Relaxed point defects in Ba6PtTi5O18 (P3m1)

Each is one defect in a periodic cell, named by the atoms that it adds and removes. Nearby atoms may have rearranged, and its site needn't be the most stable one. Unless it was free, the lattice is the bulk crystal's, which may come from another functional.

O in place of one Pt atom (Ba18O55Pt2Ti15, charge -4), loosely relaxed in r2SCAN:
90
Lattice="8.5973 4.9637 0 0 9.9273 0 0 0 14.0911" pbc="T T T"
Ba 2.867 4.956 0.038
Ba 5.738 9.928 0.044
Ti 5.768 6.593 0.802
Ti 0.001 6.661 0.811
Ti 2.835 11.555 0.812
O 1.588 0.919 2.233
Ba 0.004 3.284 2.19
O 7.01 5.882 2.236
O 0.003 8.095 2.228
Ba 2.839 8.29 2.189
Ba 5.758 13.248 2.197
O 2.874 3.156 2.264
O 1.304 5.876 2.276
O 4.436 5.862 2.271
O 5.736 8.119 2.26
O 4.159 10.823 2.269
O 7.295 10.833 2.298
Ti 2.926 1.705 3.512
Ti 0.001 6.542 3.513
Ti 5.671 6.661 3.489
Ba 0.003 0.006 4.345
Ba 2.864 4.966 4.363
Ba 5.73 9.938 4.367
O 1.441 2.53 4.578
O 5.735 4.94 4.627
O 0.012 4.984 4.602
O 1.465 7.461 4.605
O 4.301 7.456 4.582
O 7.182 7.473 4.591
O 2.873 9.91 4.617
O 4.307 12.403 4.596
O 7.16 12.438 4.642
Ti 0.005 3.186 5.718
Ti 2.756 8.337 5.702
Ti 5.829 13.286 5.732
O 0.077 1.682 6.718
O 1.474 9.077 6.802
O 1.432 4.148 6.893
O 4.269 4.108 6.87
O 7.063 4.094 6.909
O 2.878 6.594 6.867
Ba 5.662 6.616 6.854
O 4.311 9.075 6.88
O 7.167 9.08 6.879
O 5.714 11.54 6.877
Ba 2.853 11.566 6.985
Ba 8.596 11.581 6.978
Ti 2.869 4.962 7.81
Ti 5.736 9.887 7.817
Ti 0.059 9.861 8.285
O 7.282 6.246 8.758
O 0.187 8.179 9.015
O 1.434 10.711 9.056
O 1.614 5.727 9.247
O 4.225 5.675 9.238
O 4.406 10.635 9.248
Ba 0.058 3.385 9.302
O 2.862 3.439 9.262
Ba 2.869 8.26 9.273
O 5.759 8.429 9.26
O 7.029 10.696 9.253
Ba 5.676 13.144 9.263
O 7.337 5.168 9.748
Pt 2.899 4.958 10.565
Pt 5.731 9.927 10.57
Ba 0.014 6.814 11.329
Ba 5.872 6.545 11.416
Ba 2.704 11.476 11.353
O 0.018 1.882 11.734
O 4.284 4.086 11.75
O 2.961 6.614 11.732
O 1.616 9.007 11.74
O 1.423 4.225 11.757
O 4.353 9.037 11.755
O 7.208 9.193 11.754
O 5.638 11.563 11.76
O 7.05 13.899 11.842
Ti 0.012 3.371 12.726
Ti 2.911 8.249 12.72
Ti 5.689 13.189 12.735
Ba 8.595 14.888 13.847
O 1.437 2.49 13.971
O 5.716 4.958 13.982
O 1.439 7.433 13.957
O 4.313 7.427 14.043
O 7.16 7.451 13.957
O 2.878 9.914 13.972
O 7.133 12.369 14.016
O 0.006 4.969 14.072
O 4.286 12.395 14.056

O in place of one Pt atom (Ba18O55Pt2Ti15, charge -6), loosely relaxed in r2SCAN:
90
Lattice="8.5973 4.9637 0 0 9.9273 0 0 0 14.0911" pbc="T T T"
O 4.267 2.475 0.001
O 0.009 4.996 0.001
Ba 2.868 4.963 0.022
O 4.325 7.421 0.003
Ba 5.736 9.925 0.029
Ba 0.007 9.927 0.062
Ti 5.791 6.582 0.764
Ti 0.004 6.685 0.765
Ti 2.812 11.548 0.766
Ba 0.002 3.305 2.144
Ba 2.861 8.277 2.143
Ba 5.737 13.237 2.144
O 2.814 3.142 2.215
O 4.472 5.83 2.213
O 1.313 5.921 2.211
O 7.048 5.863 2.192
O 5.778 8.104 2.216
O 1.552 10.822 2.194
O 4.13 10.801 2.211
O 7.288 10.879 2.214
O 8.593 13.101 2.192
Ti 2.889 1.671 3.478
Ti 0 6.59 3.477
Ti 5.706 6.635 3.478
Ba 2.866 4.965 4.312
Ba 5.732 9.929 4.317
O 5.725 4.938 4.543
O 0.006 4.996 4.485
O 1.463 7.447 4.539
O 4.329 7.426 4.492
O 7.181 7.469 4.542
Ba 0.003 9.926 4.452
O 2.886 9.903 4.54
O 4.274 12.393 4.484
O 7.141 12.406 4.549
O 1.423 2.502 4.55
Ti 5.757 3.324 5.645
Ti 8.595 8.247 5.648
Ti 2.841 8.29 5.646
O 1.629 8.99 6.744
O 4.214 4.08 6.766
O 1.417 4.242 6.775
O 2.953 6.582 6.773
O 8.596 6.855 6.757
O 4.379 9.035 6.778
O 7.176 9.205 6.771
O 5.627 11.541 6.776
O 6.961 13.943 6.758
Ba 5.915 6.513 7.057
Ba 2.684 11.476 7.057
Ba 8.594 11.795 7.055
Ti 2.865 4.966 7.744
Ti 5.729 9.929 7.754
Ba 5.652 3.266 9.082
Ba 0 3.398 9.09
Ba 2.938 8.231 9.082
O 1.464 0.866 9.233
O 2.782 3.472 9.17
O 4.202 5.64 9.17
O 1.614 5.783 9.172
O 7.117 5.794 9.233
O 0.026 8.228 9.232
O 5.834 8.434 9.175
O 4.389 10.585 9.179
O 6.972 10.763 9.177
Ti 0.002 9.927 9.895
Pt 2.868 4.965 10.53
Pt 5.732 9.924 10.542
O 6.589 13.67 11.348
Ba 2.648 1.551 11.41
Ba 5.943 6.475 11.412
Ba 0.018 6.862 11.41
O 8.578 7.302 11.356
O 2.05 8.796 11.358
O 8.586 4.958 11.688
O 4.031 3.949 11.819
O 1.412 4.475 11.83
O 3.172 6.477 11.822
O 4.621 8.863 11.843
O 7.21 9.477 11.832
O 5.373 11.415 11.848
Ti 3.035 8.185 12.643
Ti 8.596 8.458 12.646
Ti 5.576 13.132 12.645
O 1.419 2.473 13.879
O 5.752 4.955 13.874
O 7.173 7.446 13.876
O 1.433 7.462 13.875
O 2.868 9.921 13.878
O 7.16 12.414 13.877

O in place of one Pt atom (Ba18O55Pt2Ti15, charge -5, atomic moments summing to 0.9 μB), loosely relaxed in r2SCAN:
90
Lattice="8.5973 4.9637 0 0 9.9273 0 0 0 14.0911" pbc="T T T"
Ba 0.049 9.907 0.136
Ti 5.775 6.588 0.741
Ti 0.003 6.633 0.786
Ti 2.854 11.571 0.794
Ba 0.014 3.309 2.144
Ba 2.885 8.264 2.145
Ba 5.744 13.231 2.145
O 2.85 3.139 2.193
O 4.479 5.846 2.172
O 1.309 5.897 2.184
O 7.052 5.859 2.177
O 0.01 8.118 2.203
O 5.775 8.091 2.17
O 1.577 10.83 2.205
O 4.151 10.815 2.19
O 7.309 10.86 2.19
Ti 0.015 6.605 3.503
Ti 5.734 6.623 3.47
Ti 2.892 11.586 3.507
Ba 2.881 4.963 4.297
Ba 5.746 9.924 4.298
O 1.441 2.506 4.547
O 5.735 4.932 4.525
O 0.021 4.991 4.481
O 1.482 7.438 4.53
O 4.349 7.424 4.484
O 7.198 7.469 4.524
Ba 0.014 9.926 4.459
O 2.903 9.9 4.534
O 4.292 12.389 4.483
O 7.152 12.4 4.546
Ti 5.76 13.25 5.649
Ti 0.008 3.289 5.657
Ti 2.859 8.284 5.668
O 1.63 8.993 6.739
O 0.009 1.891 6.759
O 4.223 4.094 6.759
O 1.424 4.237 6.784
O 2.953 6.594 6.785
O 4.374 9.046 6.786
O 7.177 9.197 6.765
O 5.647 11.547 6.782
O 6.969 13.946 6.759
Ba 5.918 6.518 7.058
Ba 0.008 6.837 7.087
Ba 2.687 11.476 7.085
Ti 2.872 4.972 7.727
Ti 5.739 9.927 7.732
Ba 0.01 3.34 9.124
Ba 5.696 3.292 9.089
O 2.838 3.469 9.183
O 4.188 5.681 9.164
O 1.591 5.75 9.172
Ba 2.858 8.289 9.178
O 5.792 8.436 9.156
O 4.416 10.644 9.177
O 7.015 10.718 9.193
O 7.18 5.79 9.264
O 0.057 8.276 9.313
O 1.465 10.747 9.312
Ti 0.002 0.013 10.043
Pt 2.869 4.976 10.509
Pt 5.725 9.921 10.514
Ba 2.829 1.635 11.4
O 0.226 2.132 11.41
Ba 5.784 6.583 11.359
Ba 0.01 6.665 11.4
O 6.799 13.516 11.359
O 1.646 9.007 11.564
O 4.208 4.069 11.74
O 2.956 6.622 11.686
O 4.36 8.987 11.682
O 7.191 9.2 11.722
O 1.442 4.373 11.805
O 7.934 5.224 11.837
O 5.484 11.411 11.855
Ti 2.872 8.274 12.644
Ti 0.029 3.373 12.665
Ti 5.672 13.16 12.683
O 1.431 2.478 13.906
O 5.764 4.931 13.868
O 7.204 7.423 13.865
O 1.445 7.453 13.902
O 2.876 9.915 13.908
O 7.167 12.418 13.902
O 4.283 2.475 14.006
O 0.001 4.984 13.996
O 4.339 7.418 13.967
Ba 2.878 4.976 14.077
Ba 5.732 9.901 14.084

Ba in place of one O atom (Ba19O53Pt3Ti15, charge +2), loosely relaxed in r2SCAN:
90
Lattice="8.5973 4.9637 0 0 9.9273 0 0 0 14.0911" pbc="T T T"
Ba 2.88 4.986 0.034
Ba 8.585 14.876 0.032
Ti 0.006 6.627 0.774
Ti 5.737 6.614 0.777
Ti 2.911 11.558 0.795
O 2.909 3.128 2.209
Ba 2.875 8.253 2.16
Ba 8.594 8.273 2.155
O 1.611 10.807 2.208
O 4.194 10.818 2.206
Ba 5.751 13.24 2.157
O 1.294 5.888 2.273
O 4.444 5.878 2.258
O 7.015 5.859 2.273
O 5.727 8.086 2.252
O 7.318 10.852 2.253
O 8.591 13.067 2.255
Ti 2.897 11.561 3.348
Ti 0.006 6.615 3.46
Ti 5.738 6.603 3.463
Ba 2.876 4.992 4.295
Ba 5.735 9.92 4.277
Ba 8.578 14.864 4.295
O 1.358 2.527 4.453
O 2.882 9.868 4.538
O 4.353 12.426 4.543
O 7.174 7.458 4.615
O 8.588 9.915 4.617
O 5.728 4.928 4.66
O 1.463 7.464 4.655
O 4.303 7.465 4.683
O 7.145 12.398 4.683
Ti 8.579 8.281 5.54
Ti 2.881 8.263 5.638
Ti 5.741 13.215 5.646
Ba 2.694 1.736 6.346
O 0.032 1.661 6.834
O 1.442 4.109 6.836
O 7.224 9.063 6.797
O 4.277 4.068 6.897
O 2.87 6.586 6.885
O 1.477 9.144 6.88
O 7.198 14.081 6.89
Ba 0.029 6.646 6.982
Ba 5.727 6.579 6.978
O 4.252 9.197 6.974
O 5.635 11.58 6.966
Ti 5.922 9.812 7.728
Ti 0.039 0.026 7.773
Ti 2.855 4.922 7.777
Ba 3.657 11.163 9.015
O 1.547 5.666 9.245
O 4.172 5.686 9.238
O 7.351 5.767 9.241
Ba 2.791 8.018 9.247
O 0.037 8.444 9.238
O 5.701 8.446 9.154
O 6.99 10.705 9.152
O 1.329 0.768 9.31
Ba 0.014 3.303 9.292
O 2.847 3.456 9.313
Ba 5.938 3.534 9.256
Pt 5.666 9.965 10.49
Pt 2.871 4.965 10.584
Pt 0.019 9.933 10.582
Ba 5.765 6.685 11.434
Ba 8.561 11.532 11.431
O 4.202 9.112 11.649
O 5.664 11.674 11.634
O 7.141 4.132 11.708
O 4.339 4.162 11.74
O 2.868 6.655 11.713
O 1.44 9.064 11.744
O 0.038 1.657 11.774
O 1.456 4.115 11.778
O 7.322 9.018 11.823
Ba 2.738 1.728 11.878
Ti 5.738 3.319 12.71
Ti 2.869 8.27 12.712
Ti 0.001 3.315 12.783
O 4.324 7.45 13.929
O 7.172 12.389 13.92
O 1.475 2.461 14.031
O 0.033 4.957 14.011
O 5.748 4.954 13.969
O 1.448 7.442 13.97
O 7.19 7.423 14.007
O 2.892 9.908 13.957
O 4.331 12.4 13.953
Ba 5.765 9.909 14.051

Ba in place of one O atom (Ba19O53Pt3Ti15, charge +4), loosely relaxed in r2SCAN:
90
Lattice="8.5973 4.9637 0 0 9.9273 0 0 0 14.0911" pbc="T T T"
Ti 2.687 1.758 0.69
Ti 5.719 6.68 0.765
Ti 8.538 11.566 0.766
Ba 4.853 10.474 2.139
O 3.099 2.933 2.233
Ba 5.836 3.625 2.171
O 1.207 5.825 2.242
O 4.453 5.946 2.249
O 7.024 5.989 2.238
Ba 2.661 8.051 2.171
Ba 8.491 8.34 2.193
O 1.863 10.754 2.233
O 5.699 8.204 2.278
O 7.234 10.821 2.264
O 8.548 13.036 2.253
Ti 5.714 6.696 3.528
Ti 8.545 11.575 3.529
Ti 2.702 1.747 3.724
Ba 2.862 5.006 4.364
Ba 8.56 4.958 4.369
O 2.995 9.919 4.502
O 4.375 12.305 4.505
O 1.384 2.515 4.614
O 5.729 4.944 4.597
O 1.448 7.462 4.597
O 4.291 7.468 4.643
O 7.143 12.407 4.638
O 7.179 7.47 4.658
O 8.584 9.906 4.66
Ba 5.867 9.848 4.9
Ti 5.739 3.34 5.66
Ti 2.843 8.256 5.673
Ti 8.547 8.31 5.788
O 4.285 4.111 6.809
O 7.163 4.142 6.836
O 2.86 6.625 6.836
O 1.453 9.13 6.807
O 0.02 1.662 6.86
O 1.439 4.12 6.862
O 4.298 9.103 6.906
O 7.204 9.079 6.941
O 5.731 11.581 6.908
Ba 2.865 1.658 7.127
Ba 0.011 6.644 7.071
Ba 5.72 6.599 7.068
Ti 0.001 0.004 7.799
Ti 2.87 4.963 7.8
Ti 5.688 9.955 7.917
Ba 0.019 3.3 9.241
Ba 5.747 3.334 9.236
O 2.882 3.467 9.228
O 1.581 5.708 9.214
O 4.168 5.706 9.219
O 7.312 5.708 9.212
Ba 2.853 8.253 9.24
O 0.012 8.433 9.216
O 5.719 8.408 9.229
O 1.306 10.668 9.228
O 4.399 10.699 9.232
O 7.043 10.698 9.228
Pt 2.87 4.963 10.542
Pt 0.004 9.927 10.54
Pt 5.725 9.932 10.495
Ba 0.029 6.646 11.367
Ba 5.723 6.581 11.367
Ba 2.871 11.582 11.358
O 4.228 9.062 11.616
O 7.238 9.059 11.551
O 5.734 11.662 11.619
O 0.016 1.683 11.705
O 1.417 4.11 11.703
O 4.307 4.115 11.745
O 7.127 4.13 11.721
O 2.852 6.657 11.723
O 1.455 9.108 11.744
Ti 0.005 3.307 12.648
Ti 5.727 3.328 12.716
Ti 2.843 8.269 12.719
Ba 5.852 9.851 13.509
O 7.136 7.493 13.902
O 8.547 9.939 13.899
O 1.331 2.546 13.956
Ba 8.56 4.948 14.039
Ba 2.862 5.011 14.042
O 5.717 5.017 13.951
O 1.387 7.442 13.952
O 4.277 7.505 13.957
O 2.944 9.954 14.019
O 4.319 12.33 14.018
O 7.105 12.406 13.961

Ba in place of one O atom (Ba19O53Pt3Ti15, charge +3, atomic moments summing to 0.9 μB), loosely relaxed in r2SCAN:
90
Lattice="8.5973 4.9637 0 0 9.9273 0 0 0 14.0911" pbc="T T T"
Ba 2.865 4.993 0.04
Ba 8.575 4.956 0.04
Ba 5.735 9.929 0.012
Ti 5.72 6.626 0.775
Ti 2.892 11.573 0.818
Ti 8.59 11.597 0.775
O 2.893 3.129 2.218
Ba 5.747 3.323 2.165
O 4.445 5.884 2.246
O 5.722 8.095 2.243
Ba 2.862 8.256 2.166
Ba 8.586 8.277 2.155
O 1.602 10.822 2.216
O 4.175 10.829 2.202
O 7.312 10.85 2.244
O 8.588 13.061 2.244
O 1.283 5.881 2.255
O 7.012 5.873 2.253
Ti 2.888 11.565 3.382
Ti 0.002 6.607 3.455
Ti 5.74 6.613 3.455
Ba 2.882 4.992 4.29
Ba 5.733 9.924 4.27
Ba 8.58 14.859 4.288
O 1.383 2.511 4.479
O 0.004 4.94 4.606
O 5.738 4.925 4.646
O 1.471 7.461 4.643
O 7.187 7.452 4.604
O 2.886 9.879 4.555
O 4.352 12.419 4.558
O 4.312 7.47 4.678
O 7.148 12.388 4.681
Ti 8.596 8.268 5.539
Ti 2.875 8.255 5.625
Ti 5.748 13.232 5.628
Ba 2.724 1.731 6.417
O 0.047 1.654 6.828
O 1.457 4.103 6.829
O 7.24 9.055 6.794
O 4.303 4.076 6.887
O 2.881 6.577 6.876
O 1.49 9.126 6.878
O 7.214 14.078 6.88
Ba 0.038 6.637 6.97
Ba 5.737 6.578 6.967
O 4.271 9.19 6.992
O 5.649 11.565 6.988
Ti 5.929 9.811 7.689
Ti 2.87 4.917 7.764
Ti 0.051 9.947 7.762
Ba 3.733 11.116 9.106
Ba 5.945 3.55 9.237
O 1.552 5.639 9.234
O 4.172 5.668 9.241
O 7.371 5.774 9.231
Ba 2.774 7.984 9.233
O 0.05 8.454 9.239
O 5.668 8.484 9.187
O 6.944 10.707 9.185
Ba 0.043 3.287 9.261
O 2.878 3.413 9.3
O 1.375 10.693 9.304
Pt 2.869 4.938 10.576
Pt 0.037 9.947 10.576
Pt 5.768 9.906 10.607
Ba 5.743 6.642 11.436
Ba 8.585 11.569 11.431
O 4.334 4.139 11.736
O 7.144 4.142 11.694
O 2.857 6.643 11.7
O 7.281 9.043 11.731
O 1.453 9.076 11.739
O 4.205 9.12 11.659
O 5.662 11.66 11.651
O 0.015 1.681 11.766
O 1.422 4.12 11.768
Ba 2.704 1.749 11.902
Ti 5.738 3.336 12.722
Ti 2.85 8.262 12.724
Ti 8.589 8.284 12.797
O 4.305 7.457 13.927
O 7.161 12.401 13.922
O 1.422 2.492 14.019
O 4.307 2.49 13.963
O 5.741 4.963 13.954
O 1.44 7.444 13.956
O 7.164 7.456 13.973
O 2.867 9.923 13.964
O 8.592 9.926 13.977

Ba in place of one Pt atom (Ba19O54Pt2Ti15, charge -2), loosely relaxed in r2SCAN:
90
Lattice="8.5973 4.9637 0 0 9.9273 0 0 0 14.0911" pbc="T T T"
Ba 2.867 4.963 0.077
Ba 5.734 9.928 0.063
Ba 0.002 9.928 0.345
Ti 5.789 6.585 0.794
Ti 0.003 6.683 0.794
Ti 2.813 11.549 0.795
O 1.558 0.902 2.228
O 2.838 3.134 2.244
Ba 0.001 3.326 2.202
Ba 5.718 3.302 2.202
O 1.294 5.903 2.248
O 4.464 5.857 2.244
O 7.037 5.862 2.231
O 0.002 8.128 2.228
O 5.772 8.1 2.243
Ba 2.88 8.265 2.202
O 4.127 10.806 2.243
O 7.294 10.879 2.24
Ti 2.917 1.685 3.5
Ti 5.68 6.65 3.498
Ti 8.595 11.523 3.499
Ba 0 0 4.367
Ba 2.866 4.964 4.36
Ba 5.731 9.928 4.353
O 1.423 2.512 4.582
O 5.712 4.936 4.579
O 0 4.972 4.565
O 1.468 7.441 4.58
O 4.31 7.443 4.571
O 7.183 7.472 4.581
O 2.882 9.899 4.582
O 4.294 12.401 4.564
O 7.135 12.409 4.583
Ti 0 3.222 5.664
Ti 5.807 3.355 5.664
Ti 2.791 8.316 5.663
O 0.01 1.706 6.741
O 7.119 4.112 6.741
O 1.475 9.072 6.739
O 4.277 4.122 6.845
O 1.436 4.167 6.848
O 2.892 6.605 6.85
O 4.323 9.09 6.842
O 7.165 9.121 6.838
O 5.714 11.565 6.84
Ba 2.853 1.649 6.968
Ba 0.002 6.633 6.968
Ba 5.745 6.609 6.97
Ti 2.868 4.965 7.802
Ti 5.733 9.925 7.785
Ti 0.004 9.926 8.011
O 7.235 5.77 8.977
O 1.385 10.705 8.986
O 8.585 13.304 8.983
Ba 0.005 3.356 9.124
Ba 2.906 8.25 9.13
Ba 5.692 13.21 9.12
O 2.795 3.465 9.241
O 4.203 5.647 9.243
O 1.611 5.776 9.238
O 5.784 8.427 9.229
O 4.413 10.633 9.223
O 7.01 10.718 9.23
Pt 2.868 4.962 10.589
Pt 5.733 9.927 10.566
Ba 8.591 4.964 11.03
Ba 5.728 6.646 11.349
Ba 2.891 11.568 11.344
Ba 8.58 11.564 11.345
O 0.082 2.263 11.465
O 6.583 3.914 11.459
O 1.903 8.718 11.476
O 4.466 8.983 11.822
O 7.178 9.312 11.835
O 5.543 11.49 11.829
O 4.048 3.952 11.879
O 1.397 4.436 11.865
O 3.145 6.499 11.868
Ti 5.588 3.232 12.757
Ti 0.01 3.471 12.758
Ti 3.004 8.185 12.759
O 1.414 2.469 13.922
O 5.757 4.95 13.926
O 7.203 7.402 13.909
O 1.442 7.468 13.933
O 2.816 9.918 13.907
O 7.192 12.463 13.899
O 4.346 7.443 14.076
O 8.583 9.965 14.08
O 4.281 12.373 14.083

Ti in place of one O atom (Ba18O53Pt3Ti16, charge +2), loosely relaxed in r2SCAN:
90
Lattice="8.5973 4.9637 0 0 9.9273 0 0 0 14.0911" pbc="T T T"
Ba 5.748 9.993 0.005
Ba 8.547 5.023 0.051
Ti 2.892 1.712 0.818
Ti 5.7 6.688 0.773
Ti 8.58 11.614 0.779
Ba 5.729 3.374 2.144
Ba 0.008 3.34 2.157
O 1.261 5.894 2.243
Ba 2.88 8.315 2.161
O 1.607 10.835 2.238
O 4.169 10.855 2.242
O 7.282 10.87 2.22
O 8.584 13.086 2.247
O 2.893 3.166 2.255
O 6.996 5.903 2.275
O 4.421 5.967 2.252
O 5.74 8.154 2.291
Ti 2.88 1.667 3.419
Ti 8.544 11.585 3.429
Ti 5.753 6.673 3.471
Ba 2.879 4.987 4.256
Ba 8.567 4.984 4.293
Ba 5.744 9.956 4.304
O 1.39 2.509 4.524
O 5.73 4.948 4.622
O 1.482 7.448 4.571
O 7.204 7.44 4.623
O 2.903 9.891 4.644
O 8.593 9.915 4.619
O 4.362 12.424 4.56
O 7.18 12.432 4.619
O 4.336 7.548 4.786
Ti 0.017 3.311 5.583
Ti 5.731 3.33 5.598
Ti 2.74 8.245 5.577
Ba 2.832 1.757 6.624
O 1.444 4.06 6.822
O 4.307 4.078 6.811
O 7.115 9.032 6.803
O 0.062 1.61 6.863
Ba 0.001 6.596 6.921
O 2.88 6.591 6.856
O 1.435 9.013 6.853
O 5.78 11.55 6.859
O 7.196 14.073 6.856
Ba 5.76 6.601 7.015
Ti 2.89 4.963 7.7
O 4.013 9.584 7.75
Ti 0.001 9.889 7.759
Ti 5.96 9.969 7.855
O 3.576 2.198 9.127
O 1.517 5.424 9.092
O 4.143 5.499 9.129
Ba 5.845 3.382 9.227
O 7.41 5.731 9.184
O 5.817 8.427 9.227
O 7.15 10.678 9.177
Ba 0.007 3.231 9.262
Ba 2.594 7.727 9.338
O 0.001 8.388 9.259
Ti 3.444 10.424 9.331
O 1.505 10.506 9.367
Pt 5.653 10.041 10.42
Pt 2.82 4.732 10.458
Pt 0.01 9.9 10.582
O 3.816 9.489 11.086
Ba 5.692 6.66 11.385
Ba 8.532 11.502 11.463
O 1.336 4.143 11.721
O 4.299 4.14 11.732
O 7.072 4.214 11.658
O 8.591 6.637 11.744
O 5.698 11.673 11.68
Ba 2.745 1.888 11.828
O 3.016 6.903 11.816
O 1.284 9.041 11.845
O 7.183 9.048 11.829
Ti 5.702 3.363 12.691
Ti 8.527 8.293 12.747
Ti 2.708 8.331 12.804
O 4.367 7.62 13.936
O 2.935 10.02 13.931
O 7.198 12.463 13.918
O 1.449 2.533 14.043
O 4.332 2.553 13.988
O 0.007 5.019 13.965
Ba 2.86 5.042 14.048
O 5.709 5.04 13.95
O 1.475 7.491 14.021
O 7.191 7.473 14.029

Ti in place of one O atom (Ba18O53Pt3Ti16, charge +4), loosely relaxed in r2SCAN:
90
Lattice="8.5973 4.9637 0 0 9.9273 0 0 0 14.0911" pbc="T T T"
Ba 8.59 14.872 0.036
Ti 0.019 6.583 0.732
Ti 5.742 6.598 0.766
Ti 2.899 11.583 0.859
Ba 5.732 3.324 2.14
Ba 2.86 8.249 2.138
Ba 8.584 8.263 2.128
O 2.877 3.113 2.222
O 1.239 5.855 2.216
O 4.418 5.903 2.248
O 6.983 5.898 2.244
O 5.7 8.109 2.236
O 4.145 10.814 2.25
O 7.268 10.83 2.199
O 8.579 13.05 2.205
O 1.595 10.797 2.25
Ti 2.852 11.554 3.432
Ti 8.507 11.57 3.386
Ti 5.692 6.651 3.453
Ba 2.844 4.978 4.228
Ba 8.535 4.981 4.257
Ba 5.721 9.944 4.267
O 1.347 2.538 4.506
O 4.332 2.52 4.553
O 5.722 4.966 4.614
O 1.444 7.454 4.561
O 7.166 7.47 4.626
O 8.555 9.93 4.613
O 7.146 12.439 4.604
O 4.303 7.554 4.746
O 2.898 9.926 4.653
Ti 2.703 8.253 5.537
Ti 5.71 3.333 5.572
Ti 8.553 8.308 5.553
Ba 2.743 1.896 6.548
O 1.435 4.195 6.826
O 4.296 4.157 6.815
O 7.208 4.196 6.837
O 1.468 9.092 6.835
O 7.08 9.107 6.831
O 0.056 1.684 6.892
Ba 0.002 6.641 6.911
O 2.895 6.692 6.886
O 5.759 11.652 6.89
Ba 5.773 6.618 6.97
Ti 2.891 5.041 7.685
Ti 0.001 9.911 7.717
O 3.931 10.005 7.881
Ti 5.911 10.042 7.857
Ba 5.921 3.473 9.216
O 1.616 5.452 9.189
O 4.187 5.559 9.186
O 7.493 5.754 9.217
O 0.097 8.436 9.189
O 5.611 8.51 9.164
O 3.2 2.931 9.335
Ba 2.779 7.932 9.323
Ba 8.576 8.253 9.258
O 6.925 10.778 9.254
Ti 3.412 11.021 9.281
O 1.672 10.577 9.488
Pt 2.93 4.769 10.541
Pt 5.465 10.047 10.481
Pt 0.096 9.878 10.591
Ba 5.743 6.632 11.408
Ba 8.591 11.485 11.424
O 2.838 6.466 11.591
O 4.154 9.071 11.643
O 7.159 14.054 11.604
O 1.452 4.01 11.712
O 7.267 8.99 11.672
O 5.671 11.612 11.736
O 0.043 1.603 11.775
O 4.37 4.101 11.763
O 1.419 8.957 11.789
Ba 2.783 1.708 11.955
Ti 8.547 8.248 12.712
Ti 5.767 13.221 12.731
Ti 2.854 8.27 12.8
O 0.002 4.941 13.915
O 5.767 4.95 13.95
O 1.479 7.381 13.944
O 4.299 7.412 13.884
O 7.198 12.404 13.889
O 1.46 2.439 14.033
O 7.162 7.435 13.95
O 2.883 9.848 13.976
O 4.343 12.39 13.999
Ba 2.875 4.951 14.081
Ba 5.749 9.901 14.072

Ti in place of one O atom (Ba18O53Pt3Ti16, charge +6), loosely relaxed in r2SCAN:
90
Lattice="8.5973 4.9637 0 0 9.9273 0 0 0 14.0911" pbc="T T T"
O 4.588 12.152 0.337
Ti 0.035 6.604 0.728
Ti 5.723 6.606 0.661
Ti 2.707 11.446 0.76
O 3.188 2.835 2.224
Ba 0.088 3.306 2.166
Ba 6.348 3.97 2.174
O 1.048 5.751 2.234
O 4.536 6.154 2.228
O 6.946 6.391 2.231
Ba 2.712 8.101 2.174
O 4.165 10.161 2.244
O 1.588 10.818 2.228
Ti 5.017 11.642 2.205
O 0.06 8.037 2.254
O 6.792 11.063 2.268
Ti 0.021 6.652 3.606
Ti 5.707 6.584 3.743
Ti 2.717 11.454 3.657
O 4.595 12.173 4.11
Ba 2.893 4.893 4.317
Ba 0.046 9.934 4.536
O 1.505 2.487 4.61
O 5.753 4.981 4.582
O 1.459 7.363 4.598
O 4.302 7.506 4.589
O 7.178 7.471 4.623
Ba 5.763 9.821 4.649
O 8.557 9.871 4.614
O 2.83 9.895 4.69
O 7.24 12.478 4.655
Ti 8.57 8.33 5.748
Ti 2.853 8.198 5.775
Ti 5.834 13.141 5.778
O 4.258 4.014 6.703
O 0.013 1.586 6.838
O 1.42 4.094 6.849
O 2.901 6.565 6.826
O 1.416 9.01 6.849
O 5.708 11.542 6.799
O 4.284 9.039 6.897
O 7.188 9.046 6.893
O 7.102 14.011 6.863
Ba 0.03 6.572 7.113
Ba 5.74 6.56 7.126
Ba 2.855 11.521 7.116
Ti 2.897 4.877 7.798
Ti 0.015 9.914 7.853
Ti 5.712 9.86 7.886
O 2.892 3.403 9.203
O 1.632 5.647 9.208
O 4.204 5.612 9.2
O 7.312 5.679 9.211
O 5.738 8.39 9.222
O 1.308 10.616 9.218
O 4.435 10.643 9.215
O 7.033 10.652 9.211
O 8.589 13.341 9.218
Ba 0.026 3.272 9.255
Ba 2.86 8.192 9.263
Ba 5.738 13.181 9.269
Pt 2.903 4.888 10.548
Pt 0.004 9.875 10.527
Pt 5.739 9.892 10.525
Ba 5.738 6.563 11.342
Ba 0.054 6.556 11.366
Ba 2.861 11.526 11.353
O 4.263 9.022 11.643
O 7.224 9.037 11.631
O 0.026 1.648 11.699
O 1.42 4.087 11.706
O 2.916 6.574 11.72
O 1.454 8.995 11.675
O 5.732 11.564 11.724
O 7.109 14.013 11.662
O 4.298 3.993 11.823
Ti 2.89 8.213 12.67
Ti 8.595 8.261 12.668
Ti 5.831 13.168 12.699
Ba 5.774 9.83 13.792
O 1.492 2.482 13.937
O 5.762 4.993 13.931
O 1.454 7.359 13.938
O 7.178 7.48 13.926
Ba 0.057 9.91 13.866
O 2.826 9.89 13.868
O 8.555 9.905 13.941
O 7.236 12.488 13.918
Ba 2.895 4.899 14.049
O 4.307 7.51 13.964
